Relaxed point defects in Nb2O5 (C2)

Each is one defect in a periodic cell, named by the atoms that it adds and removes. Nearby atoms may have rearranged, and its site needn't be the most stable one. Unless it was free, the lattice is the bulk crystal's, which may come from another functional.

One interstitial H atom (HNb24O60, charge +1), loosely relaxed in HSE06:
85
Lattice="0 10.3036 0 -9.4268 0 -5.0795 0.587 5.1518 10.1351" pbc="T T T"
Nb -8.749 3.472 -4.001
Nb -8.851 7.854 -4.008
O -5.597 0.65 -2.685
O -7.321 8.068 -2.729
O -5.834 5.568 -2.618
O -8.414 2.97 -2.176
Nb -6.653 2.097 -1.809
Nb -4.448 5.328 -1.291
O -4.276 7.278 -1.204
O -7.929 11.17 -1.193
Nb -4.195 10.514 -1.137
Nb -7.82 7.437 -1.036
O -2.075 0.398 -0.866
O -8.214 5.452 -0.882
O -5.877 3.708 -0.753
O -5.858 9.219 -0.667
Nb -2.298 7.397 -0.622
Nb -2.093 2.37 -0.549
O -8.647 9.155 -0.521
O -6.171 6.295 -0.101
O -5.772 11.575 -0.127
O -3.52 3.82 0.041
O -3.48 9.039 0.132
O -1.052 3.938 0.212
O -1.028 8.776 0.276
Nb -7.334 10.174 0.613
O -1.152 6.471 0.719
Nb -5.197 7.905 0.712
O -3.567 11.643 0.654
Nb -7.366 4.639 0.77
O -3.682 6.315 0.851
O -7.227 8.164 0.901
O -1.043 1.601 0.981
O -7.212 2.802 1.12
Nb -5.047 2.821 1.157
Nb -2.034 10.218 1.218
Nb -2.334 4.99 1.442
O -5.557 4.513 1.766
O -5.609 9.788 1.761
O -0.414 9.732 2.335
O -3.26 3.39 2.432
O -7.89 5.481 2.376
O -3.134 8.554 2.398
O -0.729 4.549 2.531
O -5.549 7.069 2.506
O -7.805 10.497 2.522
O -5.202 12.162 2.842
O -0.017 7.048 2.928
O -2.56 10.892 3.1
O -2.586 6.015 3.221
H -0.121 2.612 3.463
Nb -3.993 7.464 3.548
Nb -6.224 10.579 3.527
O -0.967 12.457 3.935
Nb -6.917 5.816 4.009
O -5.414 8.929 4.127
Nb -0.677 10.461 4.057
Nb -3.337 12.529 4.055
Nb -0.88 5.502 4.313
O -5.04 5.897 4.663
O -7.724 7.329 4.744
O -7.423 12.202 4.785
O -2.346 3.897 4.891
O -4.636 11.089 4.867
O -4.68 13.594 5.128
O -7.446 14.837 5.131
O -1.597 9.335 5.22
O -0.286 7.052 5.391
O -3.611 8.03 5.371
O -7.147 9.972 5.466
O -0.021 4.169 5.62
O -2.323 6.016 5.787
O -2.539 11.929 5.813
Nb -3.949 4.776 5.921
O 0.143 11.268 5.863
Nb -4.773 9.581 6.045
Nb -0.917 12.803 6.124
Nb -1.827 7.832 6.413
O -5.943 8.101 6.594
O -3.244 9.397 7.271
O -3.129 14.496 7.556
O -0.693 8.027 7.925
O -0.742 13.068 7.968
O -3.012 7.093 8.193
O -1.902 10.812 8.739

One interstitial H atom (HNb24O60, charge -1), relaxed in HSE06:
85
Lattice="0 10.3036 0 -9.4268 0 -5.0795 0.587 5.1518 10.1351" pbc="T T T"
Nb -8.007 7.089 -4.043
Nb -8.621 2.17 -3.531
H -8.51 5.698 -3.237
O -6.709 2.055 -2.835
O -6.573 6.661 -2.713
O -5.58 9.859 -2.645
O -5.4 4.406 -2.511
O -8.47 8.217 -2.511
O -8.603 3.151 -1.883
Nb -4.237 10.306 -1.276
Nb -4.038 4.992 -1.173
Nb -6.891 7.832 -1.162
Nb -6.948 2.759 -0.91
O -2.723 1.223 -0.724
O -5.261 6.539 -0.708
O -5.398 1.321 -0.647
O -7.877 9.631 -0.588
O -2.549 6.384 -0.548
O -5.315 8.826 -0.383
O -5.159 3.574 -0.264
O -2.758 8.865 -0.043
O -0.476 1.309 0.078
O -2.736 3.804 0.103
O -7.754 6.968 0.148
O -7.5 4.386 0.181
O -0.478 6.589 0.445
O -0.436 9.233 0.376
O -7.656 12.03 0.415
Nb -4.15 7.481 0.681
Nb -4.083 2.21 0.816
O -4.069 5.529 0.938
O -0.528 3.746 0.965
O -4.028 10.562 0.988
Nb -1.928 10.515 1.063
Nb -8.6 5.308 1.31
Nb -1.998 5.318 1.341
Nb -8.533 10.466 1.485
O -2.425 1.948 1.776
O -2.674 7.176 2.056
O -6.779 9.993 2.081
O -4.977 8.06 2.31
O -0.156 10.976 2.428
O -4.984 12.891 2.419
O -7.218 5.727 2.666
O -2.215 9.666 2.802
O -3.049 4.507 2.859
O -0.798 5.519 2.91
O -8.838 9.662 3.35
Nb -3.429 8.196 3.726
Nb -6.472 9.111 3.787
Nb -0.307 9.634 3.915
O -4.635 9.859 4.033
Nb -4.097 13.316 4.102
O -2.004 2.917 4.175
Nb -7.598 4.747 4.233
O -7.719 13.079 4.154
O -1.402 8.069 4.271
O -5.504 4.53 4.391
Nb -1.726 4.862 4.374
O -7.647 7.874 4.587
O -3.115 6.446 4.691
O -5.179 7.558 4.755
O -3.263 11.702 5.007
O -0.659 11.132 5.087
O -5.454 12.392 5.218
O -6.64 10.267 5.294
O -3.423 4.242 5.555
O -0.784 6.141 5.599
O -3.148 8.975 5.64
O -0.529 3.816 5.681
O -6.973 5.666 5.819
Nb -4.854 5.846 5.866
O -0.197 9.005 6.04
Nb -4.61 10.599 5.998
Nb -1.759 12.553 6.132
Nb -1.814 7.686 6.352
O -3.268 6.433 7.134
O -3.092 11.208 7.229
O -0.206 11.927 7.411
O -0.229 7.078 7.644
O -2.077 13.542 7.76
O 0.231 4.348 8.044
O -2.003 8.83 7.964
Nb -0.561 13.051 9.131
Nb -0.444 8.179 9.191
